Relaxed structures: Fe(110) on Ta-ended TaN(0001) (ε-TaN structure)

The metal film is strained to fit the substrate, and the learned potential PET-MAD placed it. DFT then relaxed the substrate's upper half and the film's two nearest planes, with the rest of the film rigid.

The strained film alone (48 Fe atoms), relaxed in r2SCAN+rVV10:
48
Lattice="5.189 0 0 2.5945 13.4814 0 0 0 25.7114" pbc="T T F"
Fe 2.59 8.981 14.568
Fe 5.187 8.978 14.58
Fe 1.341 2.238 14.785
Fe 3.936 2.238 14.799
Fe 3.002 4.49 14.811
Fe 5.595 4.494 14.804
Fe 1.818 6.705 14.772
Fe 4.406 6.71 14.777
Fe 3.417 11.24 14.784
Fe 6.016 11.233 14.793
Fe 4.85 13.456 14.802
Fe 7.447 13.463 14.812
Fe 3.134 7.86 16.733
Fe 5.731 7.861 16.732
Fe 2.142 10.096 16.749
Fe 4.733 10.097 16.747
Fe 0.493 1.121 16.792
Fe 3.088 1.115 16.789
Fe 2.184 3.352 16.794
Fe 4.778 3.357 16.792
Fe 1.301 5.587 16.813
Fe 3.894 5.586 16.813
Fe 3.968 12.367 16.811
Fe 6.565 12.366 16.812
Fe 1.339 2.236 18.806
Fe 3.934 2.236 18.806
Fe 3.069 4.483 18.806
Fe 5.663 4.483 18.806
Fe 2.204 6.73 18.806
Fe 4.798 6.73 18.806
Fe 3.934 8.977 18.806
Fe 6.528 8.977 18.806
Fe 3.069 11.224 18.806
Fe 5.663 11.224 18.806
Fe 4.798 13.47 18.806
Fe 7.393 13.47 18.806
Fe 0.474 1.113 20.825
Fe 3.069 1.113 20.825
Fe 2.204 3.359 20.825
Fe 4.798 3.359 20.825
Fe 1.339 5.606 20.825
Fe 3.934 5.606 20.825
Fe 3.069 7.853 20.825
Fe 5.663 7.853 20.825
Fe 2.204 10.1 20.825
Fe 4.798 10.1 20.825
Fe 3.934 12.347 20.825
Fe 6.528 12.347 20.825

The substrate's slab alone (27 N and 27 Ta atoms), relaxed in r2SCAN+rVV10:
54
Lattice="5.189 0 0 2.5945 13.4814 0 0 0 25.7114" pbc="T T F"
Ta 0 0 5.5
N 1.933 0 5.515
N 4.222 1.674 5.515
N 1.628 2.819 5.515
Ta 2.594 4.494 5.5
N 4.527 4.494 5.515
N 1.628 6.168 5.515
N 4.222 7.313 5.515
N 1.933 8.987 5.515
Ta 5.189 8.987 5.5
N 4.222 10.662 5.515
N 6.816 11.807 5.515
Ta 2.594 1.498 6.701
Ta 5.189 2.996 6.701
Ta 5.189 5.992 6.701
Ta 2.594 7.49 6.701
Ta 2.594 10.486 6.701
Ta 5.189 11.983 6.701
Ta 0 0 8.281
N 2.038 0 8.281
N 4.17 1.765 8.281
N 1.576 2.729 8.281
Ta 2.595 4.494 8.281
N 4.632 4.494 8.281
N 1.576 6.259 8.281
N 4.17 7.223 8.281
N 2.038 8.988 8.281
Ta 5.189 8.988 8.281
N 4.17 10.752 8.281
N 6.765 11.717 8.281
Ta 2.595 1.498 9.713
Ta 5.189 2.996 9.713
Ta 5.189 5.992 9.713
Ta 2.594 7.489 9.713
Ta 2.595 10.485 9.713
Ta 5.189 11.983 9.713
Ta 0 0 11.213
N 2.029 0 11.164
N 4.175 1.758 11.166
N 1.58 2.736 11.167
Ta 2.594 4.494 11.213
N 4.623 4.494 11.164
N 1.58 6.251 11.166
N 4.174 7.229 11.167
N 2.029 8.988 11.164
Ta 5.189 8.987 11.213
N 4.175 10.745 11.166
N 6.769 11.723 11.167
Ta 2.598 1.496 12.582
Ta 5.19 2.999 12.582
Ta 5.192 5.989 12.582
Ta 2.596 7.493 12.582
Ta 2.598 10.483 12.582
Ta 5.19 11.987 12.582

The strained film alone (48 Fe atoms), relaxed in r2SCAN+rVV10:
48
Lattice="5.189 0 0 2.5945 13.4814 0 0 0 25.7114" pbc="T T F"
Fe 1.115 1.352 14.899
Fe 3.709 1.352 14.899
Fe 2.844 3.599 14.899
Fe 5.439 3.599 14.899
Fe 1.98 5.846 14.899
Fe 4.574 5.846 14.899
Fe 3.709 8.093 14.899
Fe 6.304 8.093 14.899
Fe 2.844 10.34 14.899
Fe 5.439 10.34 14.899
Fe 4.574 12.587 14.899
Fe 7.168 12.587 14.899
Fe 0.266 0.221 16.895
Fe 2.86 0.221 16.895
Fe 1.995 2.468 16.895
Fe 4.59 2.468 16.895
Fe 1.131 4.715 16.895
Fe 3.725 4.715 16.895
Fe 2.86 6.962 16.895
Fe 5.455 6.962 16.895
Fe 1.995 9.209 16.895
Fe 4.59 9.209 16.895
Fe 3.725 11.456 16.895
Fe 6.319 11.456 16.895
Fe 1.12 1.346 18.919
Fe 3.715 1.346 18.919
Fe 2.85 3.593 18.919
Fe 5.444 3.593 18.919
Fe 1.985 5.84 18.919
Fe 4.58 5.84 18.919
Fe 3.715 8.087 18.919
Fe 6.309 8.087 18.919
Fe 2.85 10.334 18.919
Fe 5.444 10.334 18.919
Fe 4.58 12.581 18.919
Fe 7.174 12.581 18.919
Fe 0.256 0.223 20.938
Fe 2.85 0.223 20.938
Fe 1.985 2.47 20.938
Fe 4.58 2.47 20.938
Fe 1.12 4.717 20.938
Fe 3.715 4.717 20.938
Fe 2.85 6.964 20.938
Fe 5.444 6.964 20.938
Fe 1.985 9.21 20.938
Fe 4.58 9.21 20.938
Fe 3.715 11.457 20.938
Fe 6.309 11.457 20.938
